Relaxed structures: MgAg2SnSe4

Biaxial strain was applied to MgAg2SnSe4 in the (110) plane. Positive strain is tensile. Indices refer to the conventional cell of the ordered crystal (I-42m). On the tetragonal axes of the simpler crystal in which Mg and Sn aren't told apart, (110) is of the type {100}. The atoms and the rest of the lattice relaxed, so that the only stress is the imposed one.

MgAg2SnSe4 (I-42m), relaxed in vdW-DF2 (VASP):
{"group": "I-42m", "cell": {"a": 6.128, "c": 13.009}, "sites": [["Ag", "4d", 0, 0.5, 0.25], ["Mg", "2a", 0, 0, 0], ["Se", "8i", 0.2488, 0.2488, 0.8808], ["Sn", "2b", 0, 0, 0.5]]}

MgAg2SnSe4 (I-42m), -1.5% biaxial strain in the (110) plane, relaxed in HSE06 (VASP):
{"group": "Fmm2", "cell": {"a": 8.279, "b": 8.528, "c": 12.302}, "sites": [["Ag", "8b", 0.25, 0.25, 0.2476], ["Mg", "4a", 0, 0, 0.9985], ["Se", "8c", 0, 0.2452, 0.3817], ["Se", "8d", 0.2477, 0, 0.6216], ["Sn", "4a", 0, 0, 0.4998]]}

MgAg2SnSe4 (I-42m), -1.5% biaxial strain in the (110) plane, relaxed in PBEsol (GPAW):
{"group": "Fmm2", "cell": {"a": 8.276, "b": 8.546, "c": 11.939}, "sites": [["Ag", "8b", 0.25, 0.25, 0.2472], ["Mg", "4a", 0, 0, 0.998], ["Se", "8c", 0, 0.2462, 0.3773], ["Se", "8d", 0.249, 0, 0.6265], ["Sn", "4a", 0, 0, 0.5]]}

MgAg2SnSe4 (I-42m), -1.5% biaxial strain in the (110) plane, relaxed in r2SCAN (VASP):
{"group": "Fmm2", "cell": {"a": 8.269, "b": 8.528, "c": 12.24}, "sites": [["Ag", "8b", 0.25, 0.25, 0.2473], ["Mg", "4a", 0, 0, 0.9983], ["Se", "8c", 0, 0.2462, 0.3806], ["Se", "8d", 0.249, 0, 0.623], ["Sn", "4a", 0, 0, 0.4999]]}

MgAg2SnSe4 (I-42m), -1.5% biaxial strain in the (110) plane, relaxed in vdW-DF2 (VASP):
{"group": "Fmm2", "cell": {"a": 8.537, "b": 8.794, "c": 12.813}, "sites": [["Ag", "8b", 0.25, 0.25, 0.2477], ["Mg", "4a", 0, 0, 0.9989], ["Se", "8c", 0, 0.2495, 0.8818], ["Se", "8d", 0.2476, 0, 0.1212], ["Sn", "4a", 0, 0, 0.4997]]}

MgAg2SnSe4 (I-42m), -0.75% biaxial strain in the (110) plane, relaxed in HSE06 (VASP):
{"group": "Fmm2", "cell": {"a": 8.342, "b": 8.465, "c": 12.396}, "sites": [["Ag", "8b", 0.25, 0.25, 0.2512], ["Mg", "4a", 0, 0, 0.0007], ["Se", "8c", 0, 0.2456, 0.6189], ["Se", "8d", 0.2469, 0, 0.3795], ["Sn", "4a", 0, 0, 0.5001]]}

MgAg2SnSe4 (I-42m), -0.75% biaxial strain in the (110) plane, relaxed in PBEsol (GPAW):
{"group": "Fmm2", "cell": {"a": 8.339, "b": 8.474, "c": 12.03}, "sites": [["Ag", "8b", 0.25, 0.25, 0.2514], ["Mg", "4a", 0, 0, 0.001], ["Se", "8c", 0, 0.2467, 0.6235], ["Se", "8d", 0.2481, 0, 0.3746], ["Sn", "4a", 0, 0, 0.5]]}

MgAg2SnSe4 (I-42m), -0.75% biaxial strain in the (110) plane, relaxed in r2SCAN (VASP):
{"group": "Fmm2", "cell": {"a": 8.332, "b": 8.46, "c": 12.333}, "sites": [["Ag", "8b", 0.25, 0.25, 0.2487], ["Mg", "4a", 0, 0, 0.9992], ["Se", "8c", 0, 0.2468, 0.3799], ["Se", "8d", 0.2481, 0, 0.6218], ["Sn", "4a", 0, 0, 0.5]]}

MgAg2SnSe4 (I-42m), -0.75% biaxial strain in the (110) plane, relaxed in vdW-DF2 (VASP):
{"group": "Fmm2", "cell": {"a": 8.602, "b": 8.73, "c": 12.91}, "sites": [["Ag", "8b", 0.25, 0.25, 0.2489], ["Mg", "4a", 0, 0, 0.9994], ["Se", "8c", 0, 0.2492, 0.8813], ["Se", "8d", 0.2482, 0, 0.1202], ["Sn", "4a", 0, 0, 0.4999]]}

MgAg2SnSe4 (I-42m), +0.75% biaxial strain in the (110) plane, relaxed in HSE06 (VASP):
{"group": "Fmm2", "cell": {"a": 8.347, "b": 8.468, "c": 12.583}, "sites": [["Ag", "8b", 0.25, 0.25, 0.2489], ["Mg", "4a", 0, 0, 0.9994], ["Se", "8c", 0, 0.2453, 0.3816], ["Se", "8d", 0.2465, 0, 0.6199], ["Sn", "4a", 0, 0, 0.4999]]}

MgAg2SnSe4 (I-42m), +0.75% biaxial strain in the (110) plane, relaxed in PBEsol (GPAW):
{"group": "Fmm2", "cell": {"a": 8.332, "b": 8.465, "c": 12.212}, "sites": [["Ag", "8b", 0.25, 0.25, 0.2513], ["Mg", "4a", 0, 0, 0.0009], ["Se", "8c", 0, 0.2465, 0.6232], ["Se", "8d", 0.2478, 0, 0.375], ["Sn", "4a", 0, 0, 0.5]]}

MgAg2SnSe4 (I-42m), +0.75% biaxial strain in the (110) plane, relaxed in r2SCAN (VASP):
{"group": "Fmm2", "cell": {"a": 8.332, "b": 8.458, "c": 12.52}, "sites": [["Ag", "8b", 0.25, 0.25, 0.2488], ["Mg", "4a", 0, 0, 0.9993], ["Se", "8c", 0, 0.2465, 0.3803], ["Se", "8d", 0.2478, 0, 0.6213], ["Sn", "4a", 0, 0, 0.4999]]}

MgAg2SnSe4 (I-42m), +0.75% biaxial strain in the (110) plane, relaxed in vdW-DF2 (VASP):
{"group": "Fmm2", "cell": {"a": 8.607, "b": 8.732, "c": 13.105}, "sites": [["Ag", "8b", 0.25, 0.25, 0.251], ["Mg", "4a", 0, 0, 0.0005], ["Se", "8c", 0, 0.2494, 0.1183], ["Se", "8d", 0.2485, 0, 0.8803], ["Sn", "4a", 0, 0, 0.5001]]}

MgAg2SnSe4 (I-42m), +1.5% biaxial strain in the (110) plane, relaxed in HSE06 (VASP):
{"group": "Fmm2", "cell": {"a": 8.291, "b": 8.531, "c": 12.677}, "sites": [["Ag", "8b", 0.25, 0.25, 0.2478], ["Mg", "4a", 0, 0, 0.9988], ["Se", "8c", 0, 0.2445, 0.3826], ["Se", "8d", 0.2469, 0, 0.6203], ["Sn", "4a", 0, 0, 0.4998]]}

MgAg2SnSe4 (I-42m), +1.5% biaxial strain in the (110) plane, relaxed in PBEsol (GPAW):
{"group": "Fmm2", "cell": {"a": 8.265, "b": 8.528, "c": 12.303}, "sites": [["Ag", "8b", 0.25, 0.25, 0.2474], ["Mg", "4a", 0, 0, 0.9984], ["Se", "8c", 0, 0.2457, 0.3778], ["Se", "8d", 0.2484, 0, 0.6257], ["Sn", "4a", 0, 0, 0.4999]]}

MgAg2SnSe4 (I-42m), +1.5% biaxial strain in the (110) plane, relaxed in r2SCAN (VASP):
{"group": "Fmm2", "cell": {"a": 8.271, "b": 8.521, "c": 12.613}, "sites": [["Ag", "8b", 0.25, 0.25, 0.2523], ["Mg", "4a", 0, 0, 0.0014], ["Se", "8c", 0, 0.2457, 0.6188], ["Se", "8d", 0.2483, 0, 0.3782], ["Sn", "4a", 0, 0, 0.5001]]}

MgAg2SnSe4 (I-42m), +1.5% biaxial strain in the (110) plane, relaxed in vdW-DF2 (VASP):
{"group": "Fmm2", "cell": {"a": 8.551, "b": 8.797, "c": 13.203}, "sites": [["Ag", "8b", 0.25, 0.25, 0.248], ["Mg", "4a", 0, 0, 0.9991], ["Se", "8c", 0, 0.25, 0.8825], ["Se", "8d", 0.2481, 0, 0.1201], ["Sn", "4a", 0, 0, 0.4997]]}

MgAg2SnSe4 (I-42m), +1.5% biaxial strain in the (110) plane, other dimensions held, relaxed in HSE06 (VASP):
{"group": "Fmm2", "cell": {"a": 8.405, "b": 8.531, "c": 12.677}, "sites": [["Ag", "8b", 0.25, 0.25, 0.2489], ["Mg", "4a", 0, 0, 0.9995], ["Se", "8c", 0, 0.2446, 0.3821], ["Se", "8d", 0.2458, 0, 0.6194], ["Sn", "4a", 0, 0, 0.4999]]}

MgAg2SnSe4 (I-42m), +1.5% biaxial strain in the (110) plane, other dimensions held, relaxed in PBEsol (GPAW):
{"group": "Fmm2", "cell": {"a": 8.402, "b": 8.528, "c": 12.303}, "sites": [["Ag", "8b", 0.25, 0.25, 0.2488], ["Mg", "4a", 0, 0, 0.9993], ["Se", "8c", 0, 0.2457, 0.3768], ["Se", "8d", 0.2469, 0, 0.6247], ["Sn", "4a", 0, 0, 0.4999]]}

MgAg2SnSe4 (I-42m), +1.5% biaxial strain in the (110) plane, other dimensions held, relaxed in r2SCAN (VASP):
{"group": "Fmm2", "cell": {"a": 8.395, "b": 8.521, "c": 12.613}, "sites": [["Ag", "8b", 0.25, 0.25, 0.2512], ["Mg", "4a", 0, 0, 0.0006], ["Se", "8c", 0, 0.2458, 0.6194], ["Se", "8d", 0.247, 0, 0.3791], ["Sn", "4a", 0, 0, 0.5001]]}

MgAg2SnSe4 (I-42m), +1.5% biaxial strain in the (110) plane, other dimensions held, relaxed in vdW-DF2 (VASP):
{"group": "Fmm2", "cell": {"a": 8.667, "b": 8.797, "c": 13.203}, "sites": [["Ag", "8b", 0.25, 0.25, 0.249], ["Mg", "4a", 0, 0, 0.9996], ["Se", "8c", 0, 0.2499, 0.882], ["Se", "8d", 0.249, 0, 0.1193], ["Sn", "4a", 0, 0, 0.4998]]}
